Relaxed crystal structures

BiTiSiO5 (P4/nmm), relaxed in r2SCAN+U+rVV10:
{"group": "P4/nmm", "origin": 2, "cell": {"a": 6.343, "c": 6.188}, "sites": [["Bi", "2a", 0.75, 0.25, 0], ["Ti", "2c", 0.25, 0.25, 0.4206], ["Si", "2b", 0.75, 0.25, 0.5], ["O", "2c", 0.25, 0.25, 0.6885], ["O", "8i", 0.25, 0.5515, 0.3339]]}

BiTiSiO5 (C2/c), relaxed in r2SCAN+U+rVV10:
{"group": "C2/c", "cell": {"a": 6.61, "b": 9.051, "c": 6.948, "beta": 111.8}, "sites": [["Bi", "4e", 0, 0.1723, 0.25], ["Ti", "4b", 0.5, 0, 0.5], ["Si", "4e", 0, 0.178, 0.75], ["O", "4e", 0.5, 0.0861, 0.75], ["O", "8f", 0.174, 0.073, 0.9235], ["O", "8f", 0.3868, 0.2164, 0.376]]}

BiTiSiO5 (P21/c), relaxed in r2SCAN+U+rVV10:
{"group": "P2_1/n", "cell": {"a": 7.25, "b": 11.37, "c": 5.273, "beta": 107.64}, "sites": [["Bi", "4e", 0.1948, 0.1029, 0.13], ["Ti", "4e", 0.81, 0.081, 0.3641], ["Si", "4e", 0.0254, 0.3504, 0.2168], ["O", "4e", 0.9835, 0.2179, 0.3008], ["O", "4e", 0.828, 0.4258, 0.0872], ["O", "4e", 0.1279, 0.3285, 0.9823], ["O", "4e", 0.1689, 0.4247, 0.459], ["O", "4e", 0.0127, 0.9761, 0.2572]]}

BiTiSiO5 (P212121), relaxed in r2SCAN+U+rVV10:
{"group": "P2_12_12_1", "cell": {"a": 7.504, "b": 5.852, "c": 8.946}, "sites": [["Bi", "4a", 0.6035, 0.6955, 0.0934], ["Ti", "4a", 0.9859, 0.0032, 0.255], ["Si", "4a", 0.335, 0.2677, 0.0434], ["O", "4a", 0.1754, 0.2415, 0.1691], ["O", "4a", 0.5122, 0.323, 0.1419], ["O", "4a", 0.3169, 0.4879, 0.9314], ["O", "4a", 0.353, 0.0224, 0.9521], ["O", "4a", 0.8775, 0.2668, 0.3468]]}

BiTiSiO5 (P-1), relaxed in r2SCAN+U+rVV10:
{"group": "P-1", "cell": {"a": 5.64, "b": 4.69, "c": 32.925, "alpha": 88.46, "beta": 91.62, "gamma": 89.48}, "sites": [["Bi", "2i", 0.2755, 0.9283, 0.1998], ["Bi", "2i", 0.7821, 0.4627, 0.1917], ["Bi", "2i", 0.8616, 0.7602, 0.4554], ["Bi", "2i", 0.5038, 0.2649, 0.4532], ["Ti", "2i", 0.8556, 0.9806, 0.038], ["Ti", "2i", 0.3567, 0.5074, 0.0368], ["Ti", "2i", 0.5537, 0.9925, 0.1111], ["Ti", "2i", 0.0684, 0.4685, 0.1097], ["Si", "2i", 0.7981, 0.9919, 0.2785], ["Si", "2i", 0.4822, 0.5087, 0.2785], ["Si", "2i", 0.0175, 0.9311, 0.3653], ["Si", "2i", 0.3105, 0.4265, 0.3644], ["O", "2i", 0.6368, 0.6923, 0.0147], ["O", "2i", 0.1376, 0.8007, 0.0147], ["O", "2i", 0.0862, 0.2913, 0.0593], ["O", "2i", 0.5834, 0.1847, 0.0595], ["O", "2i", 0.3571, 0.6841, 0.0888], ["O", "2i", 0.8599, 0.7826, 0.0885], ["O", "2i", 0.8115, 0.2645, 0.1326], ["O", "2i", 0.3112, 0.1894, 0.1347], ["O", "2i", 0.5791, 0.7891, 0.1646], ["O", "2i", 0.0772, 0.657, 0.1639], ["O", "2i", 0.9015, 0.8989, 0.2357], ["O", "2i", 0.355, 0.4973, 0.234], ["O", "2i", 0.7358, 0.3337, 0.2781], ["O", "2i", 0.5416, 0.8424, 0.2854], ["O", "2i", 0.9666, 0.9072, 0.3172], ["O", "2i", 0.3339, 0.3881, 0.3161], ["O", "2i", 0.0717, 0.257, 0.3774], ["O", "2i", 0.2645, 0.7559, 0.3755], ["O", "2i", 0.812, 0.8002, 0.3927], ["O", "2i", 0.5343, 0.2996, 0.3904]]}

Bi2Si2O5 (C2), no spin, relaxed in r2SCAN+U+rVV10:
{"group": "C2", "cell": {"a": 24.433, "b": 4.761, "c": 5.79, "beta": 92.95}, "sites": [["Bi", "4c", 0.1881, 0, 0.4673], ["Bi", "4c", 0.1895, 0.5002, 0.1173], ["Si", "4c", 0.0604, 0.0863, 0.6101], ["Si", "4c", 0.0606, 0.5863, 0.9162], ["O", "2a", 0, 0.5277, 0], ["O", "2b", 0, 0.0255, 0.5], ["O", "4c", 0.0691, 0.4139, 0.6775], ["O", "4c", 0.0695, 0.9139, 0.852], ["O", "4c", 0.104, 0.989, 0.4263], ["O", "4c", 0.105, 0.4889, 0.1156]]}

BiTiSiO5 (P-1), relaxed in r2SCAN+U+rVV10:
{"group": "P-1", "cell": {"a": 6.651, "b": 6.732, "c": 5.271, "alpha": 106.67, "beta": 96.81, "gamma": 111.66}, "sites": [["Bi", "2i", 0.2786, 0.0414, 0.1163], ["Ti", "2i", 0.8566, 0.72, 0.3249], ["Si", "2i", 0.687, 0.3909, 0.6647], ["O", "2i", 0.8426, 0.2758, 0.7634], ["O", "2i", 0.4198, 0.2144, 0.5823], ["O", "2i", 0.7417, 0.4384, 0.3888], ["O", "2i", 0.7267, 0.6231, 0.9099], ["O", "2i", 0.9955, 0.0435, 0.272]]}

BiTiSiO5 (Pna21), no spin, relaxed in r2SCAN+U+rVV10:
{"group": "Pna2_1", "cell": {"a": 12.846, "b": 6.337, "c": 10.757}, "sites": [["Bi", "4a", 0.3771, 0.7374, 0.66], ["Bi", "4a", 0.1319, 0.5358, 0.9375], ["Ti", "4a", 0.3898, 0.4881, 0.9964], ["Ti", "4a", 0.2638, 0.2147, 0.7431], ["Si", "4a", 0.5081, 0.323, 0.7525], ["Si", "4a", 0.1848, 0.4928, 0.5006], ["O", "4a", 0.4933, 0.4592, 0.8779], ["O", "4a", 0.5106, 0.4948, 0.6391], ["O", "4a", 0.4109, 0.1649, 0.7271], ["O", "4a", 0.6138, 0.1831, 0.7645], ["O", "4a", 0.2167, 0.9509, 0.3671], ["O", "4a", 0.2405, 0.0314, 0.6094], ["O", "4a", 0.1104, 0.2894, 0.4886], ["O", "4a", 0.115, 0.695, 0.5344], ["O", "4a", 0.2492, 0.5215, 0.3703], ["O", "4a", 0.2756, 0.4651, 0.6096]]}

BiTiSiO5 (P1), relaxed in r2SCAN+U+rVV10:
{"group": "P1", "cell": {"a": 5.425, "b": 4.802, "c": 41.112, "alpha": 86.55, "beta": 92.63, "gamma": 90.02}, "sites": [["Bi", "1a", 0.45, 0.066, 0.7879], ["Bi", "1a", 0.9275, 0.5583, 0.778], ["Bi", "1a", 0.4785, 0.3651, 0.2063], ["Bi", "1a", -0.0014, 0.8485, 0.2166], ["Bi", "1a", 0.3669, 0.1659, 0.5905], ["Bi", "1a", 0.8698, 0.684, 0.5869], ["Bi", "1a", 0.2781, 0.2291, 0.4636], ["Bi", "1a", 0.779, 0.7563, 0.4661], ["Bi", "1a", 0.3208, 0.6453, 0.5266], ["Bi", "1a", 0.8213, 0.2853, 0.5269], ["Ti", "1a", 0.7512, 0.1207, 0.7154], ["Ti", "1a", 0.2721, 0.6015, 0.7141], ["Ti", "1a", 0.1766, 0.3418, 0.2792], ["Ti", "1a", 0.6528, 0.8302, 0.2796], ["Ti", "1a", 0.0614, 0.1319, 0.6575], ["Ti", "1a", 0.5748, 0.6513, 0.6559], ["Ti", "1a", 0.875, 0.3043, 0.3373], ["Ti", "1a", 0.3695, 0.8062, 0.3395], ["Ti", "1a", 0.5859, 0.2768, 0.3973], ["Ti", "1a", 0.0745, 0.7794, 0.3977], ["Si", "1a", -0.0726, -0.0643, 0.8413], ["Si", "1a", 0.0062, 0.2773, 0.1531], ["Si", "1a", 0.2622, 0.5785, 0.8896], ["Si", "1a", 0.6718, -0.0303, 0.1047], ["Si", "1a", 0.6074, 0.082, 0.896], ["Si", "1a", 0.3259, 0.48, 0.0985], ["Si", "1a", -0.0461, 0.3497, 0.9455], ["Si", "1a", -0.0206, 0.7973, 0.0488], ["Si", "1a", 0.2976, 0.0123, 0.9936], ["Si", "1a", 0.6363, 0.5087, 0.0007], ["O", "1a", 0.0862, 0.1112, 0.8149], ["O", "1a", 0.8459, 0.4205, 0.1797], ["O", "1a", 0.6857, 0.7995, 0.8228], ["O", "1a", 0.2501, 0.1262, 0.1717], ["O", "1a", 0.1114, 0.6887, 0.8567], ["O", "1a", 0.8253, 0.0441, 0.1376], ["O", "1a", 0.8239, 0.1149, 0.8701], ["O", "1a", 0.109, 0.4872, 0.1243], ["O", "1a", 0.3743, 0.2761, 0.8836], ["O", "1a", 0.559, 0.6615, 0.1109], ["O", "1a", 0.4976, 0.7697, 0.8994], ["O", "1a", 0.4362, 0.1713, 0.0952], ["O", "1a", 0.0698, 0.5632, 0.9186], ["O", "1a", 0.8625, -0.0163, 0.0756], ["O", "1a", 0.7272, 0.1705, 0.9305], ["O", "1a", 0.2062, 0.6034, 0.0639], ["O", "1a", 0.1725, 0.1411, 0.9597], ["O", "1a", 0.7615, 0.6024, 0.0346], ["O", "1a", 0.8456, 0.5262, 0.9739], ["O", "1a", 0.0882, 0.0023, 0.0204], ["O", "1a", 0.4044, 0.7058, 0.9884], ["O", "1a", 0.5295, 0.1968, 0.006], ["O", "1a", 0.7738, 0.9356, 0.7575], ["O", "1a", 0.2839, 0.7244, 0.7663], ["O", "1a", 0.1565, 0.2017, 0.2368], ["O", "1a", 0.6443, 0.006, 0.2291], ["O", "1a", 0.9962, 0.4096, 0.7311], ["O", "1a", 0.501, 0.3257, 0.7327], ["O", "1a", -0.0687, 0.6515, 0.2634], ["O", "1a", 0.4258, 0.5699, 0.2616], ["O", "1a", 0.559, 0.8202, 0.6977], ["O", "1a", 0.0647, 0.9404, 0.699], ["O", "1a", 0.3704, 0.0271, 0.2968], ["O", "1a", 0.8645, 0.1514, 0.2956], ["O", "1a", 0.2686, 0.4519, 0.6736], ["O", "1a", 0.7681, 0.3292, 0.6723], ["O", "1a", 0.6592, 0.6361, 0.3206], ["O", "1a", 0.1611, 0.5072, 0.3219], ["O", "1a", 0.836, 0.8585, 0.639], ["O", "1a", 0.3354, 0.9566, 0.6393], ["O", "1a", 0.0849, -0.0114, 0.3555], ["O", "1a", 0.5869, 0.1168, 0.3558], ["O", "1a", 0.0471, 0.3326, 0.612], ["O", "1a", 0.5449, 0.5131, 0.6116], ["O", "1a", 0.3807, 0.6062, 0.3809], ["O", "1a", 0.8786, 0.48, 0.3804], ["O", "1a", 0.8141, 0.9757, 0.4152], ["O", "1a", 0.313, 0.0738, 0.4145], ["O", "1a", 0.603, 0.4202, 0.4424], ["O", "1a", 0.1009, 0.5966, 0.4419]]}

BiTiSiO5 (P1), relaxed in r2SCAN+U+rVV10:
{"group": "P1", "cell": {"a": 5.493, "b": 5.087, "c": 38.509, "alpha": 88.53, "beta": 89.17, "gamma": 89.99}, "sites": [["Bi", "1a", 0.98, 0.53, 0.7837], ["Bi", "1a", 0.5218, 0.0268, 0.7812], ["Bi", "1a", 0.0537, -0.002, 0.2292], ["Bi", "1a", 0.5242, 0.4995, 0.2296], ["Bi", "1a", 0.0255, 0.0574, 0.5957], ["Bi", "1a", 0.4849, 0.5542, 0.5968], ["Bi", "1a", 0.0395, 0.067, 0.4729], ["Bi", "1a", 0.4988, 0.565, 0.4739], ["Bi", "1a", 1.0044, 0.5619, 0.5346], ["Bi", "1a", 0.5201, 0.0593, 0.535], ["Ti", "1a", 0.4236, 0.5923, 0.7185], ["Ti", "1a", 0.0656, 0.097, 0.7189], ["Ti", "1a", 0.6106, 0.0533, 0.2936], ["Ti", "1a", 0.9645, 0.5571, 0.2929], ["Ti", "1a", 0.9278, 0.6059, 0.66], ["Ti", "1a", 0.571, 0.1034, 0.6603], ["Ti", "1a", 0.1149, 0.0389, 0.3514], ["Ti", "1a", 0.4482, 0.5363, 0.3513], ["Ti", "1a", 0.5972, 0.0182, 0.4095], ["Ti", "1a", 0.9536, 0.5192, 0.4093], ["Si", "1a", 0.0677, 0.0488, 0.842], ["Si", "1a", 0.0351, 0.4792, 0.1688], ["Si", "1a", 0.3767, 0.7316, 0.8934], ["Si", "1a", 0.7135, 0.1892, 0.1181], ["Si", "1a", 0.7042, 0.2282, 0.9014], ["Si", "1a", 0.3854, 0.6918, 0.11], ["Si", "1a", 0.0421, 0.4966, 0.9513], ["Si", "1a", 0.0489, -0.0217, 0.0598], ["Si", "1a", 0.3824, 0.2142, 1.0021], ["Si", "1a", 0.7092, 0.7121, 0.0092], ["O", "1a", 0.2245, 0.2665, 0.8201], ["O", "1a", 0.8886, 0.6677, 0.1946], ["O", "1a", 0.8793, 0.8984, 0.8171], ["O", "1a", 0.2403, 0.3109, 0.1896], ["O", "1a", 0.2622, 0.83, 0.8568], ["O", "1a", 0.8344, 0.2704, 0.1543], ["O", "1a", 0.919, 0.1904, 0.873], ["O", "1a", 0.1628, 0.6505, 0.1374], ["O", "1a", 0.5264, 0.4623, 0.8878], ["O", "1a", 0.5671, 0.9156, 0.1239], ["O", "1a", 0.5547, 0.9573, 0.9076], ["O", "1a", 0.5311, 0.4195, 0.1045], ["O", "1a", 0.153, 0.6839, 0.9205], ["O", "1a", 0.933, 0.1545, 0.0901], ["O", "1a", 0.8276, 0.3099, 0.9374], ["O", "1a", 0.2679, 0.7918, 0.0737], ["O", "1a", 0.2619, 0.3161, 0.9661], ["O", "1a", 0.833, 0.7981, 0.0449], ["O", "1a", 0.926, 0.6815, 0.9806], ["O", "1a", 0.1624, 0.1743, 0.0302], ["O", "1a", 0.5209, 0.9381, 0.9962], ["O", "1a", 0.5703, 0.4342, 0.0153], ["O", "1a", 0.6442, 0.6869, 0.7517], ["O", "1a", 0.826, 0.1929, 0.7496], ["O", "1a", 0.3931, 0.1527, 0.2583], ["O", "1a", 0.2038, 0.6597, 0.2607], ["O", "1a", 0.3086, 0.2994, 0.7476], ["O", "1a", 0.1786, 0.8004, 0.7502], ["O", "1a", 0.7268, 0.7753, 0.2645], ["O", "1a", 0.849, 0.2804, 0.2625], ["O", "1a", 0.3735, 0.93, 0.6937], ["O", "1a", 0.116, 0.4319, 0.6933], ["O", "1a", 0.6594, 0.3848, 0.3189], ["O", "1a", 0.9125, 0.888, 0.3187], ["O", "1a", 0.6189, 0.4326, 0.6852], ["O", "1a", 0.876, 0.932, 0.6854], ["O", "1a", 0.4053, 0.8698, 0.3248], ["O", "1a", 0.1636, 0.3687, 0.3247], ["O", "1a", 0.6865, 0.8243, 0.63], ["O", "1a", 0.815, 0.3249, 0.6297], ["O", "1a", 0.4004, 0.2047, 0.3778], ["O", "1a", 0.1569, 0.7044, 0.3777], ["O", "1a", 0.3384, 0.2153, 0.6284], ["O", "1a", 0.1649, 0.7158, 0.6277], ["O", "1a", 0.6513, 0.6885, 0.3839], ["O", "1a", 0.9041, 0.1887, 0.384], ["O", "1a", 0.7089, 0.2978, 0.4396], ["O", "1a", 0.8372, 0.7989, 0.4393], ["O", "1a", 0.3617, 0.9076, 0.4421], ["O", "1a", 0.1833, 0.408, 0.4418]]}

BiTiSiO5 (P-1), relaxed in r2SCAN+U+rVV10:
{"group": "P-1", "cell": {"a": 5.12, "b": 7.966, "c": 11.479, "alpha": 70.7, "beta": 88.6, "gamma": 89.1}, "sites": [["Bi", "2i", 0.1063, 0.1849, 0.313], ["Bi", "2i", 0.2829, 0.655, 0.9047], ["Ti", "2i", 0.049, 0.7032, 0.4225], ["Ti", "2i", 0.4425, 0.5134, 0.6339], ["Si", "2i", 0.1099, 0.2614, 0.8618], ["Si", "2i", 0.3855, 0.8982, 0.1826], ["O", "2i", 0.0651, 0.0777, 0.6371], ["O", "2i", 0.0924, 0.3899, 0.9442], ["O", "2i", 0.1383, 0.8685, 0.1063], ["O", "2i", 0.1218, 0.3777, 0.7142], ["O", "2i", 0.2369, 0.7149, 0.5593], ["O", "2i", 0.2532, 0.4385, 0.4821], ["O", "2i", 0.373, 0.7379, 0.3167], ["O", "2i", 0.3622, 0.1324, 0.8944], ["O", "2i", 0.3877, 0.0934, 0.1947], ["O", "2i", 0.4678, 0.4344, 0.2332]]}
